Relaxed structures from a DFT study of the gas-phase reaction CH3C(O)OH + Si(OCH3)(OSiH3)3 → CH3OH + Si(OSiH3)3(OC(O)(CH3)); second reactant: a molecular model of a methoxy group, surface modeled: silica

They can include metastable forms and fragments. Learned potentials proposed many of the starting structures.

A free molecule (2 C, 12 H, 5 O and 4 Si atoms, singlet), relaxed in ωB97X-D3(BJ):
23
pbc="F F F"
C -0.737 0.17 3.246
H -1.753 0.588 3.208
H -0.709 -0.712 3.896
H -0.072 0.953 3.64
C -0.293 -0.198 1.858
O 0.077 -1.3 1.512
O -0.333 0.833 0.997
Si 0.131 0.561 -0.597
O -0.828 -0.545 -1.272
Si -1.003 -2.188 -1.269
H 0.309 -2.853 -1.092
H -1.571 -2.554 -2.59
H -1.949 -2.595 -0.204
O -0.1 1.974 -1.334
Si -1.12 2.552 -2.489
H -0.831 3.995 -2.658
H -2.53 2.369 -2.062
H -0.896 1.84 -3.772
O 1.686 0.158 -0.649
Si 2.856 -0.606 0.222
H 2.692 -2.075 0.153
H 2.816 -0.147 1.633
H 4.158 -0.22 -0.377
